Relaxed structures from a DFT study of the bcc Mo(110) / 7.2 O atoms per nm² / hcp Ru(0001) junction

They can include metastable forms and reference structures, such as a clean host or a free molecule. Learned potentials proposed many of the starting structures, and made any amorphous part.

The stack (Mo69O7Ru75), relaxed in r2SCAN under constraints:
151
Lattice="8.1495 0 0 1.4341 11.8579 0 0 0 34" pbc="T T F"
Mo 1.506 0.423 6.5
Mo 4.519 1.27 6.5
Mo 7.532 2.117 6.5
Mo 2.396 2.964 6.5
Mo 5.409 3.811 6.5
Mo 8.422 4.658 6.5
Mo 3.285 5.505 6.5
Mo 6.298 6.352 6.5
Mo 1.162 7.199 6.5
Mo 4.175 8.046 6.5
Mo 7.188 8.893 6.5
Mo 2.051 9.74 6.5
Mo 5.064 10.587 6.5
Mo 8.077 11.434 6.5
Mo 0 0 8.745
Mo 3.013 0.847 8.745
Mo 6.026 1.694 8.745
Mo 0.889 2.541 8.745
Mo 3.902 3.388 8.745
Mo 6.915 4.235 8.745
Mo 1.779 5.082 8.745
Mo 4.792 5.929 8.745
Mo 7.805 6.776 8.745
Mo 2.668 7.623 8.745
Mo 5.681 8.47 8.745
Mo 8.694 9.317 8.745
Mo 3.558 10.164 8.745
Mo 6.571 11.011 8.745
Mo 3.281 5.475 10.945
Mo 1.505 0.408 11.003
Mo 4.519 1.257 10.984
Mo 7.539 2.105 11.004
Mo 2.407 2.929 10.978
Mo 5.432 3.772 10.963
Mo 8.436 4.648 11.011
Mo 6.316 6.365 10.985
Mo 1.143 7.195 11.015
Mo 4.157 8.059 10.978
Mo 7.177 8.937 10.96
Mo 5.04 10.595 11.014
Mo 8.067 11.464 10.982
Mo 2.052 9.741 11.058
Mo 4.845 5.833 13.016
Mo 1.884 5.014 13.133
Mo 0.942 2.43 13.207
Mo 3.972 3.331 13.217
Mo 7.668 6.902 13.179
Mo 2.702 7.521 13.182
Mo 5.645 8.547 13.201
Mo 8.635 9.443 13.194
Mo 3.003 0.83 13.306
Mo 6.05 1.678 13.305
Mo 6.912 4.157 13.265
Mo 3.553 10.243 13.345
Mo 6.559 11.039 13.27
Mo 9.558 11.854 13.336
O 7.843 5.537 14.629
O 1.282 8.205 14.602
O 3.924 8.559 14.608
O 1.249 3.64 14.81
O 6.759 7.951 14.831
O 2.474 6.027 14.877
O 5.168 6.044 15.007
Mo 3.926 0.027 15.812
Mo 1.316 0.228 15.754
Mo 6.566 0.253 15.805
Mo 7.913 2.554 15.832
Mo 5.23 2.666 15.773
Mo 6.878 9.705 15.842
Mo 2.63 2.574 15.855
Mo 1.344 9.937 15.859
Mo 3.834 5.004 16.057
Mo 6.563 5.023 16.117
Mo 1.07 5.144 16.196
Mo 2.54 7.616 16.188
Mo 5.215 7.637 16.216
Ru 7.955 1.039 18.027
Ru 5.223 1.059 18.026
Ru 5.279 10.481 18.04
Ru 2.499 1.018 18.054
Ru 1.183 3.388 18.099
Ru 3.892 3.383 18.103
Ru 6.589 3.365 18.088
Ru 2.602 10.507 18.095
Ru 8.012 10.522 18.058
Ru 2.528 5.811 18.195
Ru 5.23 5.807 18.18
Ru 7.929 5.841 18.199
Ru 1.126 8.155 18.172
Ru 6.661 8.156 18.207
Ru 3.893 8.209 18.264
Ru 1.146 0.242 20.219
Ru 3.875 0.236 20.192
Ru 6.584 0.257 20.209
Ru 2.525 2.607 20.245
Ru 5.235 2.61 20.249
Ru 7.955 2.603 20.225
Ru 1.226 9.754 20.249
Ru 1.162 4.974 20.281
Ru 3.887 4.973 20.29
Ru 6.606 4.969 20.294
Ru 2.532 7.373 20.318
Ru 5.273 7.372 20.329
Ru 7.98 7.362 20.347
Ru 3.936 9.769 20.31
Ru 6.639 9.76 20.253
Ru 2.512 1.038 22.356
Ru 5.228 1.035 22.368
Ru 7.944 1.038 22.366
Ru 1.165 3.397 22.384
Ru 3.882 3.4 22.388
Ru 6.602 3.396 22.384
Ru 2.539 5.782 22.394
Ru 5.25 5.783 22.397
Ru 7.97 5.777 22.408
Ru 1.192 8.169 22.402
Ru 3.91 8.165 22.404
Ru 6.632 8.175 22.403
Ru 2.571 10.539 22.395
Ru 5.295 10.541 22.391
Ru 8.007 10.542 22.37
Ru 1.15 0.249 24.5
Ru 3.867 0.249 24.5
Ru 6.583 0.249 24.5
Ru 2.524 2.621 24.5
Ru 5.24 2.621 24.5
Ru 7.957 2.621 24.5
Ru 1.18 4.993 24.5
Ru 3.897 4.993 24.5
Ru 6.613 4.993 24.5
Ru 2.554 7.364 24.5
Ru 5.27 7.364 24.5
Ru 7.987 7.364 24.5
Ru 1.211 9.736 24.5
Ru 3.927 9.736 24.5
Ru 6.644 9.736 24.5
Ru 2.511 1.043 26.621
Ru 5.228 1.043 26.621
Ru 7.944 1.043 26.621
Ru 1.168 3.414 26.621
Ru 3.884 3.414 26.621
Ru 6.601 3.414 26.621
Ru 2.541 5.786 26.621
Ru 5.258 5.786 26.621
Ru 7.974 5.786 26.621
Ru 1.198 8.158 26.621
Ru 3.915 8.158 26.621
Ru 6.631 8.158 26.621
Ru 2.572 10.529 26.621
Ru 5.288 10.529 26.621
Ru 8.005 10.529 26.621

The stack (Mo70O7Ru75), relaxed in r2SCAN under constraints:
152
Lattice="8.1495 0 0 1.4341 11.8579 0 0 0 34" pbc="T T F"
Mo 1.506 0.423 6.5
Mo 4.519 1.27 6.5
Mo 7.532 2.117 6.5
Mo 2.396 2.964 6.5
Mo 5.409 3.811 6.5
Mo 8.422 4.658 6.5
Mo 3.285 5.505 6.5
Mo 6.298 6.352 6.5
Mo 1.162 7.199 6.5
Mo 4.175 8.046 6.5
Mo 7.188 8.893 6.5
Mo 2.051 9.74 6.5
Mo 5.064 10.587 6.5
Mo 8.077 11.434 6.5
Mo 0 0 8.745
Mo 3.013 0.847 8.745
Mo 6.026 1.694 8.745
Mo 0.889 2.541 8.745
Mo 3.902 3.388 8.745
Mo 6.915 4.235 8.745
Mo 1.779 5.082 8.745
Mo 4.792 5.929 8.745
Mo 7.805 6.776 8.745
Mo 2.668 7.623 8.745
Mo 5.681 8.47 8.745
Mo 8.694 9.317 8.745
Mo 3.558 10.164 8.745
Mo 6.571 11.011 8.745
Mo 3.28 5.462 10.934
Mo 1.509 0.421 11.011
Mo 4.53 1.276 11.033
Mo 7.534 2.138 11.017
Mo 2.403 2.931 10.982
Mo 5.413 3.806 11.014
Mo 8.415 4.657 11.004
Mo 6.278 6.348 10.981
Mo 1.15 7.215 10.955
Mo 4.172 8.048 10.968
Mo 7.173 8.903 10.988
Mo 2.036 9.755 10.985
Mo 5.06 10.603 11.01
Mo 8.09 11.432 10.977
Mo 2.74 7.59 13.007
Mo 1.802 5.08 13.054
Mo 0.026 0.079 13.21
Mo 6.094 1.605 13.216
Mo 4.697 5.924 13.203
Mo 7.685 6.781 13.207
Mo 5.631 8.504 13.247
Mo 8.58 9.324 13.162
Mo 3.041 0.821 13.346
Mo 0.943 2.516 13.301
Mo 6.909 4.322 13.277
Mo 3.684 10.21 13.304
Mo 6.615 11.003 13.284
Mo 3.815 3.34 13.37
O 5.616 3.183 14.513
O 1.682 10.368 14.568
O 8.119 3.526 14.819
O 8.439 8.022 14.808
O 1.416 5.751 14.92
O 2.763 8.139 14.931
Mo 5.582 6.586 15.495
Mo 8.253 11.311 15.75
Mo 5.518 11.289 15.81
Mo 8.154 1.804 15.95
Mo 2.809 1.879 15.881
Mo 6.918 8.941 15.855
Mo 2.924 11.387 15.876
Mo 5.486 1.717 16.002
Mo 1.537 4.061 16.018
Mo 4.457 4.178 15.997
Mo 2.986 6.429 16.007
Mo 4.293 8.929 16
Mo 8.118 6.444 16.119
Mo 1.506 8.957 16.238
O 6.589 5.069 16.293
Ru 6.97 10.459 18.044
Ru 4.162 0.947 18.121
Ru 6.899 0.95 18.092
Ru 1.469 0.984 18.1
Ru 2.897 3.345 18.127
Ru 5.601 8.074 18.088
Ru 4.245 10.472 18.096
Ru 5.586 3.305 18.226
Ru 8.289 3.317 18.206
Ru 6.87 5.637 18.243
Ru 1.51 5.67 18.163
Ru 4.236 5.718 18.182
Ru 2.9 8.044 18.172
Ru 8.274 8.056 18.155
Ru 1.525 10.525 18.163
Ru 5.54 1.748 20.274
Ru 2.83 1.764 20.284
Ru 8.269 1.759 20.292
Ru 1.503 4.131 20.285
Ru 4.213 4.133 20.316
Ru 6.94 4.124 20.331
Ru 2.872 6.488 20.305
Ru 5.589 6.524 20.316
Ru 8.303 6.507 20.316
Ru 1.521 8.884 20.292
Ru 4.255 8.881 20.273
Ru 6.944 8.893 20.259
Ru 5.613 11.234 20.256
Ru 8.308 11.244 20.286
Ru 2.904 11.256 20.278
Ru 1.478 0.97 22.405
Ru 4.189 0.963 22.405
Ru 6.907 0.968 22.397
Ru 2.853 3.335 22.411
Ru 5.567 3.327 22.415
Ru 8.287 3.332 22.422
Ru 1.509 5.714 22.422
Ru 4.226 5.714 22.415
Ru 6.941 5.714 22.423
Ru 2.88 8.088 22.408
Ru 5.599 8.093 22.411
Ru 8.31 8.088 22.405
Ru 1.535 10.462 22.407
Ru 4.251 10.455 22.4
Ru 6.969 10.456 22.409
Ru 2.835 1.764 24.522
Ru 5.552 1.764 24.522
Ru 8.268 1.764 24.522
Ru 1.492 4.135 24.522
Ru 4.209 4.135 24.522
Ru 6.925 4.135 24.522
Ru 2.865 6.507 24.522
Ru 5.582 6.507 24.522
Ru 8.298 6.507 24.522
Ru 1.522 8.878 24.522
Ru 4.239 8.878 24.522
Ru 6.955 8.878 24.522
Ru 2.896 11.25 24.522
Ru 5.612 11.25 24.522
Ru 8.329 11.25 24.522
Ru 1.474 0.97 26.643
Ru 4.191 0.97 26.643
Ru 6.907 0.97 26.643
Ru 2.848 3.342 26.643
Ru 5.564 3.342 26.643
Ru 8.281 3.342 26.643
Ru 1.505 5.713 26.643
Ru 4.221 5.713 26.643
Ru 6.938 5.713 26.643
Ru 2.878 8.085 26.643
Ru 5.594 8.085 26.643
Ru 8.311 8.085 26.643
Ru 1.535 10.456 26.643
Ru 4.251 10.456 26.643
Ru 6.968 10.456 26.643

One of the parted halves (Mo56O3), relaxed in r2SCAN with the first 28 atoms held:
59
Lattice="8.1495 0 0 1.4341 11.8579 0 0 0 34" pbc="T T F"
Mo 1.506 0.423 6.5
Mo 4.519 1.27 6.5
Mo 7.532 2.117 6.5
Mo 2.396 2.964 6.5
Mo 5.409 3.811 6.5
Mo 8.422 4.658 6.5
Mo 3.285 5.505 6.5
Mo 6.298 6.352 6.5
Mo 1.162 7.199 6.5
Mo 4.175 8.046 6.5
Mo 7.188 8.893 6.5
Mo 2.051 9.74 6.5
Mo 5.064 10.587 6.5
Mo 8.077 11.434 6.5
Mo 0 0 8.745
Mo 3.013 0.847 8.745
Mo 6.026 1.694 8.745
Mo 0.889 2.541 8.745
Mo 3.902 3.388 8.745
Mo 6.915 4.235 8.745
Mo 1.779 5.082 8.745
Mo 4.792 5.929 8.745
Mo 7.805 6.776 8.745
Mo 2.668 7.623 8.745
Mo 5.681 8.47 8.745
Mo 8.694 9.317 8.745
Mo 3.558 10.164 8.745
Mo 6.571 11.011 8.745
Mo 1.503 0.431 10.982
Mo 4.521 1.279 11.014
Mo 7.533 2.143 10.986
Mo 2.394 2.97 11.019
Mo 5.404 3.816 10.989
Mo 8.423 4.661 11.012
Mo 3.293 5.519 10.957
Mo 6.303 6.349 11.005
Mo 1.167 7.204 11.015
Mo 4.169 8.061 11.006
Mo 7.174 8.904 10.963
Mo 2.051 9.747 11.007
Mo 5.059 10.613 10.995
Mo 8.07 11.433 11.018
Mo 8.145 0.119 13.105
Mo 3.886 3.541 13.111
Mo 4.786 5.946 13.145
Mo 7.747 6.907 13.115
Mo 5.69 8.501 13.13
Mo 2.999 0.838 13.238
Mo 6.005 1.719 13.224
Mo 0.907 2.505 13.178
Mo 6.902 4.217 13.233
Mo 1.788 5.094 13.248
Mo 2.678 7.556 13.175
Mo 8.687 9.315 13.249
Mo 3.529 10.208 13.214
Mo 6.59 10.942 13.176
O 4.67 0.729 14.366
O 8.545 4.151 14.384
O 2.214 9.194 14.372

One of the parted halves (Mo15O4Ru75), relaxed in r2SCAN with the first 30 atoms held:
94
Lattice="8.1495 0 0 1.4341 11.8579 0 0 0 34" pbc="T T F"
Ru 2.632 1.826 24.581
Ru 5.348 1.826 24.581
Ru 8.065 1.826 24.581
Ru 1.288 4.197 24.581
Ru 4.005 4.197 24.581
Ru 6.721 4.197 24.581
Ru 2.662 6.569 24.581
Ru 5.378 6.569 24.581
Ru 8.095 6.569 24.581
Ru 1.319 8.94 24.581
Ru 4.035 8.94 24.581
Ru 6.752 8.94 24.581
Ru 2.692 11.312 24.581
Ru 5.409 11.312 24.581
Ru 8.125 11.312 24.581
Ru 1.271 1.032 26.703
Ru 3.987 1.032 26.703
Ru 6.704 1.032 26.703
Ru 2.644 3.404 26.703
Ru 5.361 3.404 26.703
Ru 8.077 3.404 26.703
Ru 1.301 5.775 26.703
Ru 4.017 5.775 26.703
Ru 6.734 5.775 26.703
Ru 2.674 8.147 26.703
Ru 5.391 8.147 26.703
Ru 8.107 8.147 26.703
Ru 1.331 10.519 26.703
Ru 4.048 10.519 26.703
Ru 6.764 10.519 26.703
O 5.311 3.358 14.812
O 8.133 3.35 14.811
O 2.616 8.134 14.811
O 5.429 8.123 14.818
Mo 5.35 1.778 16.028
Mo 8.068 1.772 16.026
Mo 1.317 4.19 16.047
Mo 6.719 4.233 15.99
Mo 2.655 6.558 16.045
Mo 1.274 8.975 16.036
Mo 4.021 9.02 15.981
Mo 6.773 8.973 16.036
Mo 2.633 1.783 16.107
Mo 3.976 4.192 16.057
Mo 5.374 6.561 16.053
Mo 8.103 6.565 16.143
Mo 2.68 11.336 16.096
Mo 5.407 11.339 16.094
Mo 8.116 11.317 16.083
Ru 5.361 3.407 18.148
Ru 8.076 3.408 18.143
Ru 5.385 8.146 18.136
Ru 2.671 8.152 18.141
Ru 1.27 1.033 18.192
Ru 3.987 1.036 18.193
Ru 6.703 1.033 18.191
Ru 2.643 3.399 18.199
Ru 1.303 5.784 18.197
Ru 4.016 5.779 18.196
Ru 6.732 5.786 18.187
Ru 8.104 8.144 18.186
Ru 1.332 10.528 18.198
Ru 4.048 10.529 18.2
Ru 6.761 10.527 18.199
Ru 6.721 4.206 20.349
Ru 2.63 1.825 20.385
Ru 5.346 1.829 20.368
Ru 8.064 1.828 20.37
Ru 1.284 4.2 20.353
Ru 4.007 4.198 20.35
Ru 2.659 6.574 20.357
Ru 5.379 6.573 20.363
Ru 8.092 6.572 20.381
Ru 1.317 8.94 20.355
Ru 4.033 8.944 20.351
Ru 6.747 8.938 20.355
Ru 2.692 11.319 20.375
Ru 5.406 11.32 20.373
Ru 8.123 11.316 20.362
Ru 1.27 1.035 22.48
Ru 3.99 1.035 22.48
Ru 6.704 1.034 22.475
Ru 2.645 3.407 22.474
Ru 5.361 3.406 22.466
Ru 8.077 3.407 22.467
Ru 1.302 5.775 22.479
Ru 4.019 5.776 22.475
Ru 6.732 5.775 22.475
Ru 2.675 8.145 22.464
Ru 5.389 8.145 22.465
Ru 8.108 8.146 22.472
Ru 1.331 10.517 22.478
Ru 4.048 10.517 22.476
Ru 6.765 10.518 22.479

One of the parted halves (Mo56O4), relaxed in r2SCAN with the first 28 atoms held:
60
Lattice="8.1495 0 0 1.4341 11.8579 0 0 0 34" pbc="T T F"
Mo 1.506 0.423 6.5
Mo 4.519 1.27 6.5
Mo 7.532 2.117 6.5
Mo 2.396 2.964 6.5
Mo 5.409 3.811 6.5
Mo 8.422 4.658 6.5
Mo 3.285 5.505 6.5
Mo 6.298 6.352 6.5
Mo 1.162 7.199 6.5
Mo 4.175 8.046 6.5
Mo 7.188 8.893 6.5
Mo 2.051 9.74 6.5
Mo 5.064 10.587 6.5
Mo 8.077 11.434 6.5
Mo 0 0 8.745
Mo 3.013 0.847 8.745
Mo 6.026 1.694 8.745
Mo 0.889 2.541 8.745
Mo 3.902 3.388 8.745
Mo 6.915 4.235 8.745
Mo 1.779 5.082 8.745
Mo 4.792 5.929 8.745
Mo 7.805 6.776 8.745
Mo 2.668 7.623 8.745
Mo 5.681 8.47 8.745
Mo 8.694 9.317 8.745
Mo 3.558 10.164 8.745
Mo 6.571 11.011 8.745
Mo 1.509 0.407 11.024
Mo 4.52 1.269 11.008
Mo 7.523 2.13 10.982
Mo 2.378 2.975 10.951
Mo 5.407 3.811 10.994
Mo 8.423 4.679 10.99
Mo 3.282 5.504 11.013
Mo 6.296 6.354 10.984
Mo 1.154 7.207 11.035
Mo 4.177 8.055 10.986
Mo 7.188 8.885 11
Mo 2.06 9.716 11.028
Mo 5.08 10.576 11.012
Mo 8.092 11.406 10.983
Mo 2.959 0.954 13.148
Mo 6.061 1.642 13.148
Mo 0.894 2.571 13.126
Mo 4.812 6.001 13.116
Mo 5.724 8.384 13.125
Mo 8.118 0.089 13.162
Mo 3.89 3.374 13.228
Mo 6.919 4.247 13.197
Mo 1.806 4.981 13.182
Mo 7.844 6.77 13.238
Mo 2.735 7.547 13.242
Mo 8.644 9.424 13.237
Mo 6.512 10.993 13.22
Mo 3.545 10.088 13.266
O 5.581 3.266 14.355
O 1.358 6.639 14.388
O 1.829 10.397 14.395
O 4.854 11.252 14.358

One of the parted halves (Mo15O3Ru75), relaxed in r2SCAN with the first 30 atoms held:
93
Lattice="8.1495 0 0 1.4341 11.8579 0 0 0 34" pbc="T T F"
Ru 2.632 1.826 24.581
Ru 5.348 1.826 24.581
Ru 8.065 1.826 24.581
Ru 1.288 4.197 24.581
Ru 4.005 4.197 24.581
Ru 6.721 4.197 24.581
Ru 2.662 6.569 24.581
Ru 5.378 6.569 24.581
Ru 8.095 6.569 24.581
Ru 1.319 8.94 24.581
Ru 4.035 8.94 24.581
Ru 6.752 8.94 24.581
Ru 2.692 11.312 24.581
Ru 5.409 11.312 24.581
Ru 8.125 11.312 24.581
Ru 1.271 1.032 26.703
Ru 3.987 1.032 26.703
Ru 6.704 1.032 26.703
Ru 2.644 3.404 26.703
Ru 5.361 3.404 26.703
Ru 8.077 3.404 26.703
Ru 1.301 5.775 26.703
Ru 4.017 5.775 26.703
Ru 6.734 5.775 26.703
Ru 2.674 8.147 26.703
Ru 5.391 8.147 26.703
Ru 8.107 8.147 26.703
Ru 1.331 10.519 26.703
Ru 4.048 10.519 26.703
Ru 6.764 10.519 26.703
O 8.087 3.418 14.818
O 2.687 8.157 14.842
O 6.765 10.54 14.82
Mo 8.062 1.806 16.033
Mo 1.325 4.214 16.027
Mo 6.688 4.221 16.023
Mo 2.675 6.531 16.034
Mo 6.753 8.921 16.017
Mo 4.069 8.963 16.046
Mo 5.374 11.349 16.026
Mo 8.153 11.34 16.044
Mo 2.642 1.827 16.088
Mo 5.324 1.859 16.103
Mo 4.005 4.195 16.084
Mo 5.394 6.563 16.094
Mo 8.08 6.573 16.114
Mo 1.298 8.954 16.052
Mo 2.688 11.326 16.11
Ru 8.078 3.408 18.15
Ru 2.677 8.157 18.142
Ru 6.764 10.523 18.148
Ru 1.271 1.029 18.191
Ru 3.988 1.047 18.182
Ru 6.705 1.033 18.193
Ru 2.644 3.403 18.19
Ru 5.362 3.397 18.187
Ru 1.306 5.775 18.194
Ru 4.022 5.778 18.193
Ru 6.736 5.784 18.186
Ru 5.394 8.146 18.189
Ru 8.106 8.135 18.182
Ru 1.331 10.519 18.194
Ru 4.049 10.522 18.193
Ru 2.631 1.828 20.374
Ru 5.346 1.827 20.38
Ru 8.063 1.829 20.357
Ru 1.287 4.2 20.357
Ru 4.006 4.196 20.368
Ru 6.721 4.202 20.363
Ru 2.661 6.577 20.355
Ru 5.379 6.573 20.371
Ru 8.095 6.572 20.378
Ru 1.317 8.941 20.363
Ru 4.034 8.942 20.362
Ru 6.753 8.939 20.356
Ru 2.691 11.312 20.368
Ru 5.408 11.321 20.357
Ru 8.123 11.315 20.352
Ru 1.27 1.034 22.478
Ru 3.99 1.031 22.477
Ru 6.704 1.03 22.475
Ru 2.643 3.405 22.476
Ru 5.363 3.404 22.476
Ru 8.08 3.404 22.469
Ru 1.301 5.776 22.475
Ru 4.019 5.779 22.478
Ru 6.736 5.777 22.478
Ru 2.676 8.147 22.468
Ru 5.391 8.148 22.473
Ru 8.11 8.149 22.474
Ru 1.332 10.519 22.475
Ru 4.047 10.517 22.473
Ru 6.766 10.518 22.47

One of the parted halves (Mo56), relaxed in r2SCAN with the first 28 atoms held:
56
Lattice="8.1495 0 0 1.4341 11.8579 0 0 0 34" pbc="T T F"
Mo 1.506 0.423 6.5
Mo 4.519 1.27 6.5
Mo 7.532 2.117 6.5
Mo 2.396 2.964 6.5
Mo 5.409 3.811 6.5
Mo 8.422 4.658 6.5
Mo 3.285 5.505 6.5
Mo 6.298 6.352 6.5
Mo 1.162 7.199 6.5
Mo 4.175 8.046 6.5
Mo 7.188 8.893 6.5
Mo 2.051 9.74 6.5
Mo 5.064 10.587 6.5
Mo 8.077 11.434 6.5
Mo 0 0 8.745
Mo 3.013 0.847 8.745
Mo 6.026 1.694 8.745
Mo 0.889 2.541 8.745
Mo 3.902 3.388 8.745
Mo 6.915 4.235 8.745
Mo 1.779 5.082 8.745
Mo 4.792 5.929 8.745
Mo 7.805 6.776 8.745
Mo 2.668 7.623 8.745
Mo 5.681 8.47 8.745
Mo 8.694 9.317 8.745
Mo 3.558 10.164 8.745
Mo 6.571 11.011 8.745
Mo 1.507 0.424 10.995
Mo 4.52 1.271 10.995
Mo 7.533 2.118 10.995
Mo 2.396 2.965 10.995
Mo 5.409 3.812 10.995
Mo 8.422 4.659 10.995
Mo 3.285 5.506 10.995
Mo 6.298 6.353 10.995
Mo 1.162 7.2 10.995
Mo 4.175 8.046 10.995
Mo 7.188 8.893 10.995
Mo 2.051 9.741 10.995
Mo 5.064 10.588 10.995
Mo 8.077 11.435 10.995
Mo 0.001 0.001 13.146
Mo 3.013 0.848 13.147
Mo 6.027 1.694 13.147
Mo 0.89 2.541 13.147
Mo 3.903 3.388 13.146
Mo 6.916 4.235 13.147
Mo 1.779 5.082 13.146
Mo 4.791 5.93 13.147
Mo 7.804 6.777 13.147
Mo 2.668 7.624 13.147
Mo 5.681 8.47 13.146
Mo 8.694 9.318 13.146
Mo 3.558 10.165 13.146
Mo 6.571 11.011 13.146

One of the parted halves (Mo15O7Ru75), relaxed in r2SCAN with the first 30 atoms held:
97
Lattice="8.1495 0 0 1.4341 11.8579 0 0 0 34" pbc="T T F"
Ru 2.632 1.826 24.581
Ru 5.348 1.826 24.581
Ru 8.065 1.826 24.581
Ru 1.288 4.197 24.581
Ru 4.005 4.197 24.581
Ru 6.721 4.197 24.581
Ru 2.662 6.569 24.581
Ru 5.378 6.569 24.581
Ru 8.095 6.569 24.581
Ru 1.319 8.94 24.581
Ru 4.035 8.94 24.581
Ru 6.752 8.94 24.581
Ru 2.692 11.312 24.581
Ru 5.409 11.312 24.581
Ru 8.125 11.312 24.581
Ru 1.271 1.032 26.703
Ru 3.987 1.032 26.703
Ru 6.704 1.032 26.703
Ru 2.644 3.404 26.703
Ru 5.361 3.404 26.703
Ru 8.077 3.404 26.703
Ru 1.301 5.775 26.703
Ru 4.017 5.775 26.703
Ru 6.734 5.775 26.703
Ru 2.674 8.147 26.703
Ru 5.391 8.147 26.703
Ru 8.107 8.147 26.703
Ru 1.331 10.519 26.703
Ru 4.048 10.519 26.703
Ru 6.764 10.519 26.703
O 5.244 3.339 14.799
O 8.104 3.268 14.791
O 1.376 5.719 14.771
O 6.614 5.828 14.776
O 2.792 8.19 14.792
O 8.007 8.233 14.779
O 1.341 10.669 14.813
Mo 1.316 4.16 16.01
Mo 6.711 4.187 15.964
Mo 2.691 6.572 16.011
Mo 8.095 6.574 15.954
Mo 1.318 8.967 15.979
Mo 2.646 1.799 16.127
Mo 5.338 1.789 16.051
Mo 8.07 1.783 16.071
Mo 3.976 4.184 16.071
Mo 5.351 6.582 16.074
Mo 4.069 8.977 16.058
Mo 6.721 8.988 16.064
Mo 5.408 11.336 16.09
Mo 8.094 11.343 16.062
Mo 2.728 11.36 16.052
Ru 5.355 3.41 18.147
Ru 1.302 5.771 18.14
Ru 6.73 5.782 18.133
Ru 8.104 8.146 18.142
Ru 1.274 1.037 18.217
Ru 3.988 1.04 18.205
Ru 6.701 1.028 18.214
Ru 2.643 3.401 18.214
Ru 8.073 3.392 18.15
Ru 4.018 5.781 18.203
Ru 5.396 8.149 18.208
Ru 2.68 8.154 18.157
Ru 1.332 10.527 18.165
Ru 4.053 10.527 18.21
Ru 6.767 10.522 18.215
Ru 2.655 6.572 20.343
Ru 8.092 6.571 20.342
Ru 1.316 8.941 20.34
Ru 2.63 1.83 20.388
Ru 5.347 1.834 20.372
Ru 8.065 1.834 20.375
Ru 1.281 4.203 20.35
Ru 4.007 4.198 20.374
Ru 6.721 4.206 20.35
Ru 5.382 6.568 20.373
Ru 4.033 8.939 20.36
Ru 6.755 8.938 20.366
Ru 2.692 11.318 20.367
Ru 5.408 11.314 20.37
Ru 8.124 11.313 20.366
Ru 1.268 1.034 22.482
Ru 3.989 1.036 22.485
Ru 6.706 1.035 22.477
Ru 2.643 3.408 22.476
Ru 5.362 3.408 22.468
Ru 8.078 3.409 22.468
Ru 1.3 5.778 22.464
Ru 4.016 5.778 22.469
Ru 6.738 5.777 22.465
Ru 2.671 8.145 22.462
Ru 5.392 8.145 22.474
Ru 8.111 8.144 22.461
Ru 1.332 10.516 22.465
Ru 4.046 10.517 22.478
Ru 6.768 10.516 22.48

One of the parted halves (Mo56O4), relaxed in r2SCAN with the first 28 atoms held:
60
Lattice="8.1495 0 0 1.4341 11.8579 0 0 0 34" pbc="T T F"
Mo 1.506 0.423 6.5
Mo 4.519 1.27 6.5
Mo 7.532 2.117 6.5
Mo 2.396 2.964 6.5
Mo 5.409 3.811 6.5
Mo 8.422 4.658 6.5
Mo 3.285 5.505 6.5
Mo 6.298 6.352 6.5
Mo 1.162 7.199 6.5
Mo 4.175 8.046 6.5
Mo 7.188 8.893 6.5
Mo 2.051 9.74 6.5
Mo 5.064 10.587 6.5
Mo 8.077 11.434 6.5
Mo 0 0 8.745
Mo 3.013 0.847 8.745
Mo 6.026 1.694 8.745
Mo 0.889 2.541 8.745
Mo 3.902 3.388 8.745
Mo 6.915 4.235 8.745
Mo 1.779 5.082 8.745
Mo 4.792 5.929 8.745
Mo 7.805 6.776 8.745
Mo 2.668 7.623 8.745
Mo 5.681 8.47 8.745
Mo 8.694 9.317 8.745
Mo 3.558 10.164 8.745
Mo 6.571 11.011 8.745
Mo 7.188 8.894 10.947
Mo 1.516 0.4 10.981
Mo 4.528 1.27 11.006
Mo 7.543 2.116 10.987
Mo 2.396 2.965 11.012
Mo 5.398 3.813 10.987
Mo 8.414 4.659 11.006
Mo 3.277 5.529 10.981
Mo 6.287 6.348 11.018
Mo 1.147 7.206 10.998
Mo 4.167 8.058 11.027
Mo 2.06 9.729 11.03
Mo 5.079 10.581 10.999
Mo 8.089 11.438 11.018
Mo 0.876 2.453 13.146
Mo 3.916 3.476 13.146
Mo 7.81 6.914 13.097
Mo 6.567 10.872 13.098
Mo 8.105 0.069 13.182
Mo 3.014 0.847 13.223
Mo 6.01 1.699 13.211
Mo 6.933 4.23 13.213
Mo 1.778 5.081 13.222
Mo 4.839 5.86 13.182
Mo 2.662 7.498 13.231
Mo 5.673 8.467 13.247
Mo 8.704 9.32 13.249
Mo 3.566 10.287 13.231
O 4.35 1.845 14.36
O 8.593 4.083 14.361
O 4.308 7.491 14.388
O 1.922 10.293 14.389
